Relaxed point defects in CaBaSiO4 (Pnma)

Each is one defect in a periodic cell, named by the atoms that it adds and removes. Nearby atoms may have rearranged, and its site needn't be the most stable one. Unless it was free, the lattice is the bulk crystal's, which may come from another functional.

One Si vacancy (Ba16Ca16O64Si15, charge -3, atomic moments summing to 0.8 μB), loosely relaxed in r2SCAN:
111
Lattice="0 -7.3443 -10.1318 0 7.3443 -10.1318 12.1732 -7.3443 0" pbc="T T T"
O 7.738 -4.18 -19.261
Ba 2.671 -1.797 -18.03
Ca 6.12 -3.667 -17.689
Ba 9.695 -5.507 -17.64
O 10.369 -7.902 -16.712
O 0.501 -1.845 -16.519
O 6.915 -5.507 -16.368
O 6.627 -1.817 -16.365
O 0.684 1.86 -16.322
O 4.376 -3.159 -16.179
O 4.345 -0.519 -16.207
Si 5.146 -1.823 -15.617
Ca 12.168 -11 -15.169
Ca 12.165 -7.252 -15.233
Ca 12.162 -3.744 -15.213
Ba 8.794 -9.196 -14.843
Si 7.071 -5.506 -14.754
Ba 8.785 -1.82 -14.85
O 7.858 -6.824 -14.161
O 7.847 -4.186 -14.154
O 5.586 -5.512 -14.004
O 5.291 -1.829 -13.997
O 11.415 -9.145 -13.832
O 1.787 -4.19 -13.761
O 11.649 -5.505 -13.727
O 1.776 0.516 -13.613
O 1.779 3.162 -13.602
Si 0.995 -5.502 -13.144
Si 0.976 1.838 -13.049
Ba 2.664 -1.85 -12.901
Ca 6.115 -7.351 -12.665
Ca 6.085 -3.674 -12.653
Ca 6.051 0.025 -12.681
Ba 9.492 -5.509 -12.338
Si 11.235 -9.157 -12.213
Si 11.218 -1.861 -12.218
O 10.36 -10.428 -11.701
O 10.349 -0.588 -11.704
O 10.453 -7.828 -11.628
O 10.439 -3.192 -11.632
O 0.906 -5.496 -11.543
O 6.664 -9.222 -11.359
O 0.515 -1.86 -11.432
O 0.843 1.834 -11.417
O 0.499 5.518 -11.446
O 6.894 -5.509 -11.301
O 6.634 -1.809 -11.346
O 6.744 1.834 -11.281
O 4.433 -7.889 -11.196
O 4.386 -3.135 -11.162
O 4.343 -0.515 -11.107
Si 5.2 -9.191 -10.574
Si 5.17 -1.83 -10.563
Ba 3.395 -5.567 -10.423
Ba 3.414 1.842 -10.428
Ca 12.162 -11.164 -10.07
Ca 0.024 -7.218 -10.062
Ca 0.017 -0.021 -10.112
Ca 0.011 3.692 -10.111
Ba 8.793 -9.239 -9.831
Ba 8.793 -1.773 -9.842
O 10.781 -12.855 -9.683
Si 7.069 -5.507 -9.682
Si 6.947 1.835 -9.664
O 7.875 -6.829 -9.119
O 7.875 -4.186 -9.121
O 7.738 0.506 -9.127
O 5.375 -9.168 -8.956
O 2.005 -7.106 -9.038
O 5.611 -5.506 -8.91
O 1.956 -4.012 -8.902
O 5.345 -1.843 -8.944
O 5.494 1.834 -8.853
O 11.355 -9.138 -8.752
O 11.653 -5.514 -8.793
O 11.337 -1.889 -8.75
O 1.76 0.52 -8.596
O 1.756 3.143 -8.606
Si 0.951 1.834 -8.032
Ba 2.68 -1.845 -7.866
Ca 6.096 -7.337 -7.586
Ca 6.1 -3.679 -7.588
Ca 6.129 -0.001 -7.554
Ba 9.499 -5.507 -7.294
Si 11.207 -9.157 -7.134
Si 11.199 -1.859 -7.132
O 10.375 -10.456 -6.583
O 10.413 -7.839 -6.534
O 10.407 -3.176 -6.525
O 0.508 -1.816 -6.386
O 0.778 1.832 -6.415
O 6.93 -5.507 -6.249
O 6.628 -1.853 -6.235
O 4.341 -3.147 -6.083
O 4.367 -0.517 -6.058
Ba 3.166 -5.505 -5.588
Si 5.146 -1.848 -5.488
Ba 3.418 1.848 -5.395
Ca 12.158 -7.355 -5.028
Si 7.029 -5.509 -4.618
O 7.813 -6.828 -4.029
O 7.814 -4.189 -4.034
O 5.53 -5.509 -3.913
O 5.292 -1.842 -3.869
O 11.396 -9.211 -3.706
O 11.667 -5.503 -3.717
O 1.786 0.525 -3.622
Ba 2.664 -1.815 -2.735
Ca 6.055 -3.7 -2.556
Ba 9.551 -5.515 -1.965
O 4.364 -3.159 -0.977

One interstitial O atom (Ba16Ca16O65Si16, charge -2), relaxed in r2SCAN:
113
Lattice="0 -7.3443 -10.1318 0 7.3443 -10.1318 12.1732 -7.3443 0" pbc="T T T"
Ca 12.152 -7.372 -20.193
O 7.84 -4.17 -19.293
Ca 6.165 -3.724 -17.722
Ba 2.635 -1.839 -17.748
Ba 9.57 -5.652 -17.47
O 10.874 -7.782 -16.602
O 0.911 1.871 -16.527
O 7.016 -5.572 -16.367
O 6.751 -1.859 -16.415
O 4.511 -3.198 -16.197
O 4.51 -0.517 -16.202
O 1.554 -1.865 -15.551
Si 5.277 -1.856 -15.649
Ba 3.421 -5.499 -15.488
Ca 0.152 -3.54 -15.159
Ca 0.06 3.633 -15.199
Ca 0.247 -0.131 -15.084
Ba 8.83 -1.852 -14.87
Si 7.1 -5.541 -14.744
O 7.879 -4.215 -14.156
O 7.88 -6.847 -14.121
O 5.607 -5.54 -14.026
O 5.418 -1.849 -14.03
O 11.287 -9.191 -13.776
O 11.743 -5.538 -13.818
O 1.849 -4.29 -13.553
O 1.78 3.21 -13.644
O 1.916 0.614 -13.49
Si 0.961 -5.562 -13.061
Ba 2.691 -1.866 -13.122
Si 1.016 1.893 -13.023
Ca 6.067 -3.702 -12.687
Ca 6.042 0.02 -12.679
Ca 6.093 -7.361 -12.649
Ba 9.557 -5.549 -12.374
Si 11.214 -9.19 -12.165
Si 11.293 -1.848 -12.243
O 10.485 -3.177 -11.715
O 10.474 -0.522 -11.731
O 10.44 -7.869 -11.554
O 10.436 -10.504 -11.547
O 0.544 -1.842 -11.467
O 0.77 -5.589 -11.44
O 6.549 -1.842 -11.425
O 0.809 1.927 -11.407
O 6.783 1.897 -11.352
O 0.542 5.506 -11.398
O 6.638 -9.185 -11.322
O 6.884 -5.523 -11.312
O 4.381 -7.866 -11.102
O 4.334 -3.183 -11.134
O 4.318 -0.529 -11.117
Si 5.121 -1.854 -10.587
Si 5.174 -9.189 -10.528
Ba 3.43 -5.529 -10.399
Ba 3.455 1.833 -10.358
Ca 0.063 -3.682 -10.124
Ba 8.714 -1.86 -10.084
Ca 0.063 0.001 -10.127
Ca 12.153 -3.635 -10.045
Ba 8.797 -9.183 -9.78
Si 7.073 -5.516 -9.692
Si 7.051 1.856 -9.746
O 7.966 0.578 -9.335
O 7.88 -6.829 -9.12
O 7.905 -4.218 -9.147
O 5.385 -1.866 -8.975
O 5.364 -9.195 -8.915
O 5.614 -5.494 -8.905
O 5.644 1.745 -8.882
O 11.713 -12.833 -8.765
O 11.434 -9.19 -8.767
O 11.677 -5.528 -8.774
O 11.237 -1.823 -8.784
O 1.784 -6.844 -8.584
O 1.819 -4.204 -8.628
O 1.788 0.531 -8.598
O 1.755 3.168 -8.555
Si 1.017 -5.507 -8.014
Si 0.974 1.833 -8.008
Ba 2.74 -1.826 -7.896
Ca 6.16 -7.353 -7.6
Ca 6.215 -3.634 -7.569
Ca 6.461 -0.172 -7.61
O 8.827 -1.489 -7.542
Si 10.442 -1.733 -7.352
Ba 9.559 -5.443 -7.277
Si 11.256 -9.204 -7.149
O 10.457 -10.531 -6.586
O 10.439 -7.886 -6.582
O 10.606 -3.122 -6.491
O 0.556 -1.846 -6.396
O 0.818 1.811 -6.392
O 6.977 -5.497 -6.232
O 4.262 -3.166 -6.066
O 6.528 -1.903 -6.111
O 4.309 -0.517 -6.092
Si 5.038 -1.843 -5.462
Ba 3.438 -5.552 -5.328
Ca 0.028 0.004 -5.062
Ba 8.774 -1.845 -4.787
Si 7.093 -5.505 -4.609
O 7.87 -6.829 -4.016
O 7.882 -4.194 -4.009
O 5.604 -5.491 -3.891
O 5.165 -1.826 -3.833
O 11.489 -9.203 -3.725
O 11.679 -5.493 -3.713
O 1.737 0.459 -3.527
Ba 2.679 -1.833 -2.737
Ca 6.073 -3.648 -2.547
Ba 9.519 -5.491 -2.205
O 4.371 -3.159 -0.97

One interstitial O atom (Ba16Ca16O65Si16, charge -1, atomic moments summing to 0.8 μB), loosely relaxed in r2SCAN:
113
Lattice="0 -7.3443 -10.1318 0 7.3443 -10.1318 12.1732 -7.3443 0" pbc="T T T"
Ca 12.162 -7.369 -20.21
O 7.851 -4.173 -19.272
Ba 2.752 -1.836 -18.006
Ca 6.181 -3.725 -17.693
Ba 9.57 -5.685 -17.459
O 11.005 -7.855 -16.612
O 0.884 1.855 -16.509
O 7.015 -5.567 -16.366
O 6.687 -1.854 -16.382
O 4.425 -3.176 -16.223
O 4.43 -0.519 -16.232
O 1.516 -1.849 -15.705
Si 5.2 -1.847 -15.646
Ba 3.425 -5.513 -15.505
Ca 0.091 -3.625 -15.151
Ca 0.216 -0.029 -15.03
Ba 8.82 -1.859 -14.872
Si 7.104 -5.54 -14.743
O 7.893 -6.848 -14.131
O 7.872 -4.211 -14.149
O 5.608 -5.54 -14.029
O 5.327 -1.842 -14.026
O 11.371 -9.188 -13.785
O 11.747 -5.52 -13.79
O 1.823 -4.247 -13.592
O 1.799 3.207 -13.64
O 1.902 0.604 -13.503
Si 0.973 -5.543 -13.066
Ba 2.687 -1.856 -13.011
Si 1.033 1.903 -13.008
Ca 6.095 -7.357 -12.653
Ca 6.063 -3.698 -12.69
Ca 6.05 0.016 -12.676
Ba 9.532 -5.53 -12.351
Si 11.243 -9.19 -12.17
Si 11.292 -1.843 -12.239
O 10.484 -3.172 -11.711
O 10.478 -0.518 -11.715
O 10.452 -10.505 -11.578
O 10.461 -7.866 -11.582
O 0.794 -5.562 -11.446
O 0.558 -1.844 -11.437
O 6.555 -1.845 -11.418
O 0.837 1.915 -11.395
O 0.55 5.507 -11.406
O 6.643 -9.186 -11.326
O 6.867 -5.523 -11.309
O 6.791 1.897 -11.338
O 4.379 -7.865 -11.086
O 4.319 -3.168 -11.136
O 4.311 -0.535 -11.119
Si 5.13 -1.852 -10.582
Si 5.186 -9.188 -10.534
Ba 3.432 -5.515 -10.385
Ba 3.462 1.828 -10.349
Ca 0.048 -3.686 -10.101
Ca 12.158 -3.647 -10.064
Ba 8.705 -1.855 -10.061
Ca 0.056 0.001 -10.104
Ba 8.804 -9.191 -9.791
Si 7.062 -5.522 -9.69
Si 7.05 1.861 -9.729
O 7.943 0.572 -9.3
O 7.869 -6.838 -9.122
O 7.898 -4.226 -9.143
O 5.381 -1.865 -8.972
O 5.361 -9.195 -8.915
O 5.607 -5.502 -8.896
O 5.636 1.771 -8.872
O 11.703 -12.854 -8.759
O 11.426 -9.192 -8.764
O 11.677 -5.523 -8.77
O 11.269 -1.858 -8.811
O 1.779 -6.851 -8.577
O 1.805 -4.216 -8.601
O 1.789 0.539 -8.579
O 1.757 3.177 -8.551
Si 1.002 -5.522 -7.998
Si 0.971 1.843 -8
Ba 2.734 -1.831 -7.893
Ca 6.164 -7.344 -7.578
Ca 6.202 -3.639 -7.571
Ca 6.394 -0.146 -7.602
O 8.899 -1.456 -7.522
Si 10.5 -1.774 -7.372
Ba 9.548 -5.486 -7.292
Si 11.25 -9.212 -7.145
O 10.456 -10.541 -6.58
O 10.432 -7.897 -6.576
O 10.628 -3.164 -6.511
O 0.553 -1.848 -6.394
O 0.809 1.822 -6.383
O 6.967 -5.501 -6.231
O 4.278 -3.157 -6.068
O 6.553 -1.902 -6.121
O 4.336 -0.516 -6.102
Si 5.063 -1.842 -5.466
Ba 3.442 -5.527 -5.347
Ca 0.055 -3.694 -5.056
Ca 0.027 -0.003 -5.06
Ba 8.785 -1.856 -4.775
Si 7.091 -5.508 -4.608
O 7.867 -6.833 -4.016
O 7.882 -4.195 -4.013
O 5.601 -5.496 -3.888
O 5.184 -1.823 -3.837
O 11.491 -9.191 -3.72
O 11.682 -5.487 -3.711
O 1.757 0.488 -3.536
Ba 2.689 -1.821 -2.753
Ca 6.072 -3.655 -2.546
Ba 9.507 -5.504 -2.201
O 4.364 -3.152 -0.958

One interstitial Ba atom (Ba17Ca16O64Si16, charge +2), loosely relaxed in r2SCAN:
113
Lattice="0 -7.3443 -10.1318 0 7.3443 -10.1318 12.1732 -7.3443 0" pbc="T T T"
O 7.809 -4.136 -19.211
Ba 2.661 -1.87 -18.121
Ca 6.094 -3.621 -17.678
Ba 9.55 -5.474 -17.484
O 10.423 -7.917 -16.839
O 0.702 1.817 -16.574
O 0.565 -1.843 -16.525
O 4.222 -0.464 -16.498
O 7.077 -5.391 -16.397
O 6.511 -1.735 -16.399
O 4.315 -3.127 -16.047
Si 5.008 -1.662 -15.716
Ca 0.002 0.01 -15.274
Ca 0.061 -3.669 -15.188
Ba 8.7 -1.835 -15.065
Si 7.094 -5.558 -14.784
O 5.559 -5.893 -14.296
O 8.013 -6.804 -14.234
O 5.055 -1.417 -14.115
O 11.65 -5.484 -13.952
O 7.609 -4.18 -13.995
O 11.43 -9.183 -13.829
O 1.734 0.582 -13.765
O 1.947 -4.207 -13.668
O 1.726 3.204 -13.695
Ba 4.959 -3.785 -13.157
Si 0.937 1.877 -13.16
Si 1.075 -5.512 -13.13
Ba 2.514 -1.619 -12.868
Ca 6.126 -7.453 -12.741
Ca 6.067 0.075 -12.656
Ba 9.682 -5.821 -12.485
Si 11.223 -9.271 -12.216
Si 11.059 -1.86 -12.233
Ca 7.887 -3.506 -11.781
O 10.435 -10.59 -11.669
O 10.176 -3.172 -11.693
O 10.416 -7.983 -11.607
O 0.931 -5.574 -11.509
O 10.313 -0.563 -11.542
O 0.715 1.796 -11.549
O 0.382 5.408 -11.543
O 6.631 -9.214 -11.359
O 6.889 -5.553 -11.419
O 0.5 -1.894 -11.424
O 6.464 -1.921 -11.412
O 6.843 1.89 -11.288
O 4.384 -7.85 -11.164
O 4.34 -0.428 -11.122
O 4.05 -3.01 -10.82
Si 5.162 -9.185 -10.589
Si 5.068 -1.765 -10.51
Ba 3.393 1.889 -10.392
Ba 3.388 -5.552 -10.264
Ca 12.114 -3.732 -10.181
Ca 0.022 -3.741 -10.145
Ca 0.001 -0.067 -10.099
Ba 8.771 -9.213 -9.832
Si 7.072 -5.523 -9.793
Si 6.996 1.914 -9.669
O 7.883 -4.117 -9.439
Ba 8.892 -1.602 -9.426
O 7.899 -6.782 -9.176
O 7.809 0.601 -9.1
O 5.33 -9.183 -8.971
O 5.641 -5.457 -8.997
O 11.641 -12.923 -8.875
O 11.607 -5.559 -8.862
O 5.432 -1.712 -8.931
O 5.533 1.901 -8.879
O 11.409 -9.222 -8.796
O 11.482 -1.897 -8.807
O 1.722 -6.874 -8.613
O 1.72 -4.244 -8.586
O 1.735 0.508 -8.579
O 1.682 3.128 -8.633
Si 0.906 -5.561 -8.05
Si 0.881 1.813 -8.063
Ba 2.692 -1.889 -7.96
Ca 6.097 -7.309 -7.685
Ca 6.131 -3.636 -7.669
Ca 6.103 0.072 -7.55
Ba 9.514 -5.528 -7.329
Si 11.239 -9.175 -7.182
Si 11.298 -1.881 -7.187
O 10.425 -10.482 -6.6
O 10.411 -7.862 -6.636
O 10.477 -3.185 -6.619
O 0.526 -1.804 -6.4
O 0.679 1.835 -6.447
O 6.916 -5.487 -6.31
O 6.644 -1.822 -6.29
O 4.391 -3.196 -6.194
O 4.319 -0.584 -6.162
Ba 3.278 1.695 -5.653
Si 5.145 -1.875 -5.569
Ba 3.41 -5.491 -5.4
Ca 12.167 -10.976 -5.099
Ca 12.113 -7.337 -5.047
Ba 8.804 -1.9 -4.837
Si 7.053 -5.507 -4.683
O 7.844 -6.831 -4.097
O 7.863 -4.203 -4.089
O 5.579 -5.492 -3.93
O 5.274 -1.896 -3.947
O 11.181 -9.15 -3.72
O 11.749 -5.453 -3.7
O 1.801 0.51 -3.659
Ba 2.684 -1.815 -2.809
Ca 6.08 -3.685 -2.57
Ba 9.483 -5.544 -2.295
O 4.322 -3.135 -1.024
Ca 0.046 -0.042 -0.074

One interstitial Ca atom (Ba16Ca17O64Si16, charge +2), loosely relaxed in r2SCAN:
113
Lattice="0 -7.3443 -10.1318 0 7.3443 -10.1318 12.1732 -7.3443 0" pbc="T T T"
O 7.839 -4.202 -19.276
Ba 2.759 -1.871 -18.129
Ca 6.124 -3.684 -17.702
Ba 9.541 -5.48 -17.561
O 0.58 -1.912 -16.599
O 0.927 2.003 -16.59
O 10.597 -7.771 -16.429
O 6.586 -1.851 -16.357
O 7.046 -5.503 -16.336
O 4.326 -3.184 -16.246
O 4.281 -0.55 -16.204
Si 5.095 -1.866 -15.633
Ba 3.388 -5.505 -15.456
Ca 0.614 0.042 -15.525
Ba 8.776 -1.892 -14.906
Si 7.144 -5.545 -14.714
Ca 10.199 -7.164 -14.162
O 7.966 -6.893 -14.161
O 5.645 -5.584 -14.031
O 7.941 -4.279 -14.023
O 5.237 -1.894 -14.012
O 11.349 -9.143 -13.904
O 11.679 -5.593 -13.942
O 1.727 -4.177 -13.679
O 1.832 0.554 -13.659
O 1.712 3.178 -13.689
Si 0.925 -5.497 -13.104
Si 0.962 1.841 -13.114
Ba 2.687 -1.847 -12.898
Ca 6.083 -7.413 -12.685
Ca 6.021 -3.708 -12.688
Ca 6.077 -0.063 -12.651
Si 11.198 -9.171 -12.274
Si 11.254 -1.775 -12.2
O 10.368 -7.781 -11.873
Ba 9.333 -5.273 -11.844
O 10.38 -10.445 -11.676
O 10.455 -3.083 -11.595
O 10.441 -0.475 -11.623
O 0.757 -5.482 -11.486
O 0.467 -1.777 -11.495
O 0.733 1.86 -11.507
O 6.613 -9.239 -11.366
O 0.546 5.563 -11.422
O 6.736 -5.568 -11.299
O 6.607 -1.894 -11.346
O 6.842 1.79 -11.302
O 4.355 -7.902 -11.149
O 4.327 -3.18 -11.131
O 4.338 -0.55 -11.131
Si 5.158 -9.215 -10.573
Si 5.142 -1.868 -10.567
Ba 3.404 -5.541 -10.471
Ba 3.393 1.796 -10.409
Ca 12.147 -7.308 -10.155
Ca 0.004 -3.633 -10.165
Ca 0.009 -7.291 -10.099
Ca 0.032 3.742 -10.101
Ba 8.727 -9.208 -9.847
Ba 8.738 -1.803 -9.843
Si 6.945 -5.556 -9.682
Si 7.016 1.827 -9.688
O 7.816 -4.234 -9.22
O 7.812 -6.841 -9.141
O 7.828 0.521 -9.1
O 5.363 -9.199 -8.956
O 5.317 -1.837 -8.951
O 5.513 -5.547 -8.877
O 5.557 1.842 -8.901
O 11.713 -12.784 -8.792
O 11.345 -9.145 -8.811
O 11.609 -5.464 -8.832
O 1.815 -4.136 -8.735
O 11.269 -1.66 -8.702
O 1.691 0.523 -8.652
O 1.784 -6.796 -8.561
O 1.732 3.152 -8.624
Si 1.034 -5.415 -8.083
Si 0.914 1.843 -8.059
Ba 2.664 -1.804 -7.907
Ca 6.027 -3.672 -7.655
Ca 6.082 -7.381 -7.563
Ca 6.081 0.023 -7.586
Ba 9.481 -5.525 -7.322
Si 11.199 -9.161 -7.186
Si 11.223 -1.768 -7.084
O 10.409 -10.49 -6.613
O 10.391 -7.857 -6.591
O 10.368 -3.076 -6.574
O 0.5 -1.816 -6.429
O 0.749 1.832 -6.441
O 6.574 -1.852 -6.331
O 6.864 -5.509 -6.225
O 4.304 -3.133 -6.123
O 4.331 -0.502 -6.069
Si 5.112 -1.837 -5.534
Ba 3.497 -5.446 -5.352
Ca 12.158 -7.337 -5.071
Ca 0.006 -3.621 -5.076
Ca 0.008 3.65 -5.091
Ba 8.558 -2.175 -4.9
Si 7.017 -5.604 -4.606
O 7.82 -6.915 -4.052
O 7.819 -4.316 -3.975
O 5.339 -1.892 -3.924
O 5.552 -5.583 -3.842
O 11.406 -9.16 -3.685
O 11.629 -5.494 -3.743
O 1.738 0.532 -3.533
Ba 2.675 -1.823 -2.812
Ca 6.042 -3.753 -2.496
Ba 9.491 -5.518 -2.22
O 4.321 -3.181 -0.979

One interstitial Si atom (Ba16Ca16O64Si17, charge +4), loosely relaxed in r2SCAN:
113
Lattice="0 -7.3443 -10.1318 0 7.3443 -10.1318 12.1732 -7.3443 0" pbc="T T T"
O 7.85 -4.229 -19.255
Ba 2.774 -1.881 -18.104
Ca 6.165 -3.729 -17.65
Ba 9.612 -5.523 -17.601
O 10.533 -7.892 -16.765
O 0.577 -1.95 -16.592
O 0.734 2.075 -16.62
O 6.595 -1.874 -16.333
O 7.373 -5.563 -16.246
O 4.368 -3.253 -16.192
O 4.273 -0.603 -16.156
Ca 0.341 0.058 -15.687
Si 5.109 -1.91 -15.601
Ba 3.513 -5.559 -15.346
Ba 8.784 -1.811 -14.91
Si 7.492 -5.494 -14.652
O 8.769 -6.73 -14.08
O 6.042 -5.807 -14.009
O 5.257 -1.938 -13.982
O 10.962 -8.497 -13.942
O 8.087 -4.201 -13.884
O 11.353 -5.831 -13.843
O 1.61 0.462 -13.795
O 1.731 -4.143 -13.71
O 1.426 3.086 -13.733
Si 10.278 -7.014 -13.56
Si 0.938 -5.472 -13.127
Si 0.845 1.719 -13.118
Ba 2.739 -1.827 -12.935
Ca 6.022 -3.743 -12.685
Ca 6.114 -0.067 -12.65
Ca 6.014 -7.463 -12.519
Si 11.044 -9.002 -12.308
Si 11.293 -1.729 -12.228
O 10.16 -10.234 -11.871
O 10.264 -7.481 -11.936
O 0.324 -1.661 -11.669
O 10.521 -3.05 -11.633
O 10.469 -0.444 -11.632
O 0.738 -5.417 -11.516
Ba 9.142 -5.013 -11.519
O 0.647 1.728 -11.532
O 0.592 5.591 -11.473
O 6.589 -9.269 -11.296
O 6.632 -1.948 -11.344
O 6.839 1.787 -11.291
O 6.568 -5.576 -11.23
O 4.37 -0.582 -11.155
O 4.298 -7.963 -11.054
O 4.324 -3.202 -11.145
Si 5.16 -1.903 -10.571
Si 5.122 -9.287 -10.518
Ba 3.383 -5.544 -10.432
Ba 3.49 1.761 -10.385
Ca 0.008 -3.592 -10.237
Ca 0.126 3.725 -10.16
Ca 0.051 -7.301 -10.125
Ca 12.165 -7.306 -10.066
Ba 8.767 -1.75 -9.832
Ba 8.612 -9.231 -9.705
Si 7.028 1.808 -9.679
Si 6.821 -5.562 -9.619
O 7.741 -4.244 -9.214
O 7.716 -6.848 -9.126
O 7.84 0.5 -9.106
O 5.324 -1.858 -8.95
O 11.705 -12.743 -8.923
O 5.356 -9.293 -8.906
O 11.308 -9.142 -8.881
O 5.422 -5.546 -8.779
O 11.674 -5.464 -8.793
O 1.771 -4.094 -8.753
O 11.418 -1.869 -8.828
O 5.59 1.814 -8.847
O 1.742 0.491 -8.719
O 1.811 3.127 -8.656
O 1.737 -6.763 -8.471
Si 0.966 -5.359 -8.105
Si 1.01 1.82 -8.085
Ba 2.705 -1.808 -7.871
Ca 5.998 -3.676 -7.585
Ca 6.113 -0.028 -7.589
Ca 6.039 -7.4 -7.51
Ba 9.431 -5.557 -7.333
Si 11.176 -9.149 -7.244
Si 11.267 -1.899 -7.217
O 10.339 -10.447 -6.681
O 10.416 -7.824 -6.645
O 10.459 -3.206 -6.627
O 0.472 -1.846 -6.483
O 0.951 1.747 -6.461
O 6.555 -1.853 -6.278
O 6.852 -5.522 -6.238
O 4.338 -0.504 -6.066
O 4.285 -3.141 -6.018
Si 5.101 -1.827 -5.474
Ba 3.438 -5.504 -5.373
Ca 0.145 3.494 -5.284
Ca 12.038 -10.923 -5.122
Ca 0.037 -0.012 -5.104
Ba 8.674 -2.115 -5.042
Si 7.003 -5.564 -4.618
O 7.83 -6.861 -4.046
O 7.801 -4.25 -4.034
O 5.531 -5.573 -3.857
O 5.322 -1.825 -3.864
O 11.657 -5.478 -3.801
O 11.422 -9.111 -3.718
O 1.775 0.551 -3.507
Ba 2.668 -1.894 -2.847
Ca 6.071 -3.736 -2.513
Ba 9.476 -5.507 -2.29
O 4.307 -3.228 -0.997

One interstitial Si atom (Ba16Ca16O64Si17, charge +3, atomic moments summing to 0.5 μB), loosely relaxed in r2SCAN:
113
Lattice="0 -7.3443 -10.1318 0 7.3443 -10.1318 12.1732 -7.3443 0" pbc="T T T"
O 7.861 -4.219 -19.234
Ba 2.766 -1.869 -18.105
Ba 9.595 -5.538 -17.556
Ca 6.175 -3.709 -17.637
O 10.482 -7.973 -16.973
O 0.57 -1.952 -16.634
O 0.703 2.022 -16.615
O 6.595 -1.851 -16.328
O 7.327 -5.602 -16.199
O 4.365 -3.223 -16.195
O 4.28 -0.575 -16.179
Ca 0.192 0.017 -15.658
Si 5.104 -1.88 -15.603
Ba 3.5 -5.538 -15.365
Ca 12.032 -3.612 -15.219
Ba 8.778 -1.808 -14.895
Si 7.411 -5.498 -14.593
O 11.115 -8.709 -13.961
O 5.912 -5.719 -13.989
O 5.235 -1.891 -13.982
O 8.007 -4.153 -13.898
Si 10.231 -7.051 -13.763
O 8.505 -6.701 -13.84
O 1.583 0.458 -13.83
O 11.353 -5.773 -13.688
O 1.739 -4.141 -13.698
O 1.446 3.08 -13.707
Si 0.946 -5.471 -13.122
Si 0.839 1.705 -13.1
Ba 2.706 -1.801 -12.924
Ca 6.003 -3.706 -12.673
Ca 6.105 -0.041 -12.644
Ca 6.101 -7.432 -12.544
Si 11.087 -9.038 -12.33
Si 11.291 -1.74 -12.237
O 10.245 -7.561 -12.079
O 10.238 -10.28 -11.799
Ba 9.185 -5.082 -11.59
O 10.528 -3.065 -11.646
O 0.347 -1.67 -11.608
O 10.466 -0.455 -11.637
O 0.755 -5.431 -11.509
O 0.779 1.696 -11.494
O 0.601 5.593 -11.507
O 6.608 -9.265 -11.301
O 6.621 -1.91 -11.324
O 6.84 1.814 -11.278
O 6.587 -5.535 -11.234
O 4.338 -7.931 -11.084
O 4.308 -3.169 -11.121
O 4.36 -0.551 -11.144
Si 5.149 -1.871 -10.554
Si 5.137 -9.261 -10.533
Ba 3.392 -5.536 -10.436
Ba 3.496 1.786 -10.364
Ca 12.162 -10.946 -10.225
Ca 0.169 3.686 -10.224
Ca 0.049 -7.317 -10.132
Ca 0.022 0.021 -10.066
Ba 8.788 -1.758 -9.825
Ba 8.647 -9.234 -9.741
Si 7.036 1.821 -9.665
Si 6.845 -5.538 -9.627
O 7.732 -6.838 -9.151
O 7.755 -4.227 -9.196
O 7.841 0.504 -9.105
O 11.682 -12.766 -8.916
O 5.358 -9.272 -8.918
O 11.489 -1.96 -8.913
O 5.311 -1.838 -8.933
O 11.323 -9.145 -8.848
O 5.44 -5.533 -8.788
O 11.678 -5.471 -8.821
O 5.601 1.832 -8.828
O 1.753 -4.11 -8.722
O 1.745 0.493 -8.671
O 1.816 3.126 -8.648
O 1.735 -6.77 -8.508
Si 0.945 -5.388 -8.1
Si 0.996 1.831 -8.074
Ba 2.697 -1.821 -7.86
Ca 6.007 -3.672 -7.579
Ca 6.121 -0.013 -7.569
Ca 6.049 -7.388 -7.527
Ba 9.449 -5.573 -7.354
Si 11.291 -1.965 -7.311
Si 11.183 -9.163 -7.215
O 10.342 -10.457 -6.654
O 10.487 -3.261 -6.687
O 10.422 -7.834 -6.623
O 0.897 1.786 -6.451
O 0.477 -1.862 -6.448
O 6.561 -1.851 -6.277
O 6.876 -5.521 -6.243
O 4.338 -0.505 -6.058
O 4.292 -3.143 -6.004
Si 5.111 -1.825 -5.47
Ba 3.395 -5.515 -5.359
Ca 0.115 3.548 -5.234
Ba 8.723 -2.095 -5.109
Ca 0.031 -0.003 -5.097
Si 7.016 -5.546 -4.622
O 7.832 -6.844 -4.032
O 7.818 -4.228 -4.047
O 5.539 -5.549 -3.869
O 5.338 -1.811 -3.861
O 11.659 -5.474 -3.783
O 11.406 -9.111 -3.727
O 1.775 0.554 -3.518
Ba 2.691 -1.879 -2.864
Ca 6.082 -3.713 -2.525
Ba 9.481 -5.498 -2.271
O 4.311 -3.201 -1.006
